Relaxed structures from a DFT study of interstitial W in HfO2 (P21/c)

They can include metastable forms, forms that only their symmetry keeps from distorting, and reference structures, such as a clean host or a free molecule. Many lattices were held, and may come from another functional. Learned potentials proposed many of the starting structures, and made any amorphous part.

A supercell with the defect (48 Hf, 96 O and 1 W atoms, charge -1, net moment 1 μB), relaxed in HSE06:
145
Lattice="-4.2489 10.3633 -5.2169 4.2489 10.3633 5.2169 11.0918 -5.1816 -5.2374" pbc="T T T"
Hf 7.75 5.399 -8.928
O 6.175 6.513 -7.968
O 6.661 9.022 -7.766
O 6.644 3.855 -7.745
O 8.492 11.244 -7.061
O 8.459 0.867 -7.023
O 3.359 6.044 -7.032
O 8.484 6.05 -7.042
Hf 5.081 4.967 -6.771
Hf 5.093 10.143 -6.792
Hf 7.271 2.372 -6.326
Hf 2.182 7.559 -6.313
Hf 7.326 7.565 -6.339
O 9.038 -1.736 -6.062
O 8.95 3.456 -6.056
O 3.92 8.622 -6.077
O 3.917 3.453 -6.039
O -1.206 8.647 -6.021
O 9.014 8.665 -6.048
O 5.743 6.432 -5.375
O 5.758 11.621 -5.385
O 10.852 11.633 -5.353
O 10.852 -3.925 -5.348
O 5.694 1.241 -5.338
O 10.857 1.24 -5.345
O 0.614 6.458 -5.321
O 10.691 6.477 -5.302
O 0.624 11.607 -5.314
O 6.229 9.12 -5.193
O 11.143 3.831 -5.089
O 6.193 3.919 -5.118
O 1.114 9.113 -5.095
O 8.069 12.1 -4.451
O 7.984 1.699 -4.442
O 2.948 6.898 -4.445
O 7.996 6.944 -4.409
O -2.166 12.081 -4.41
O 2.949 12.055 -4.426
Hf 9.773 -2.373 -4.164
Hf 4.693 7.946 -4.213
Hf 4.653 13.172 -4.15
Hf 9.779 13.187 -4.162
Hf 4.624 2.795 -4.135
Hf 9.684 2.758 -4.134
Hf -0.465 7.998 -4.128
Hf 9.759 7.992 -4.137
Hf -0.438 13.156 -4.115
Hf 6.938 10.575 -3.785
Hf 6.844 0.193 -3.701
Hf 12.021 0.234 -3.736
Hf 11.781 5.342 -3.683
Hf 1.763 5.43 -3.685
Hf 6.871 5.382 -3.717
Hf 1.786 10.559 -3.684
Hf 11.985 10.591 -3.707
Hf 6.868 15.765 -3.7
O 8.59 -0.861 -3.453
O 3.529 9.463 -3.477
O 8.645 9.549 -3.46
O 3.463 4.312 -3.412
O 8.577 4.313 -3.432
O -1.616 9.505 -3.398
O 3.477 14.653 -3.398
O 8.585 14.675 -3.43
O 10.43 1.307 -2.759
O 5.289 6.482 -2.755
O 5.397 11.696 -2.809
O 5.288 1.325 -2.721
O 0.2 6.555 -2.7
O 10.297 6.569 -2.665
O 5.941 8.928 -2.651
O 0.246 11.667 -2.674
O 10.412 11.712 -2.739
O 5.302 16.881 -2.714
O 5.768 -1.335 -2.501
O 5.772 3.825 -2.503
O 10.811 3.81 -2.47
O 0.69 3.881 -2.487
O 0.707 9.05 -2.478
O 10.927 9.046 -2.51
O 0.672 14.184 -2.485
O 5.781 14.207 -2.497
O 2.485 0.871 -1.829
O 7.613 0.867 -1.828
O 7.584 5.97 -1.814
O 12.661 6.013 -1.793
O 2.516 6.092 -1.81
O 7.605 11.199 -1.824
O 2.7 11.294 -1.813
O 2.511 16.417 -1.799
Hf 4.472 10.115 -1.735
Hf 4.181 -0.21 -1.55
Hf -0.898 4.986 -1.514
Hf 4.216 4.966 -1.529
Hf 9.31 4.962 -1.502
Hf -0.886 10.138 -1.485
Hf 9.332 10.137 -1.538
Hf -0.877 15.33 -1.532
Hf 4.217 15.322 -1.516
Hf 1.337 2.38 -1.083
Hf 6.43 2.358 -1.087
Hf 11.562 2.374 -1.117
Hf 6.469 7.515 -1.126
Hf 1.325 7.593 -1.051
Hf 11.543 7.554 -1.096
Hf 6.467 12.742 -1.095
Hf 1.322 17.924 -1.092
Hf 1.313 12.698 -0.995
O 8.23 8.566 -0.867
O 8.145 3.441 -0.802
O 3.06 3.457 -0.795
O 13.269 3.474 -0.811
O 3.097 8.697 -0.84
O 3.036 13.83 -0.771
O 4.864 11.654 -0.162
O 4.891 6.419 -0.12
O 9.99 6.416 -0.09
O 5.596 9.043 -0.016
O 0.253 3.925 0.107
O 5.364 3.908 0.12
O 10.461 3.916 0.119
O 10.47 9.098 0.109
O 0.232 14.309 0.11
O 5.376 14.333 0.103
O 0.24 19.485 0.097
W 2.878 10.59 0.198
O 2.106 6.924 0.774
O 7.211 6.851 0.783
O 12.293 6.913 0.799
O 7.153 12.091 0.79
O 2.049 17.303 0.81
Hf 3.874 8.047 1.018
O 1.957 12.302 1.014
Hf 8.88 7.981 1.072
Hf 3.804 13.252 1.113
Hf 6.01 5.385 1.531
Hf 5.92 10.551 1.471
O 2.636 4.314 1.794
O 7.703 9.48 1.786
O 2.662 14.79 1.795
O 2.433 9.382 1.865
O 4.475 6.526 2.499
O 4.432 11.752 2.527
O 4.905 9.049 2.702
Hf 3.314 10.167 3.683
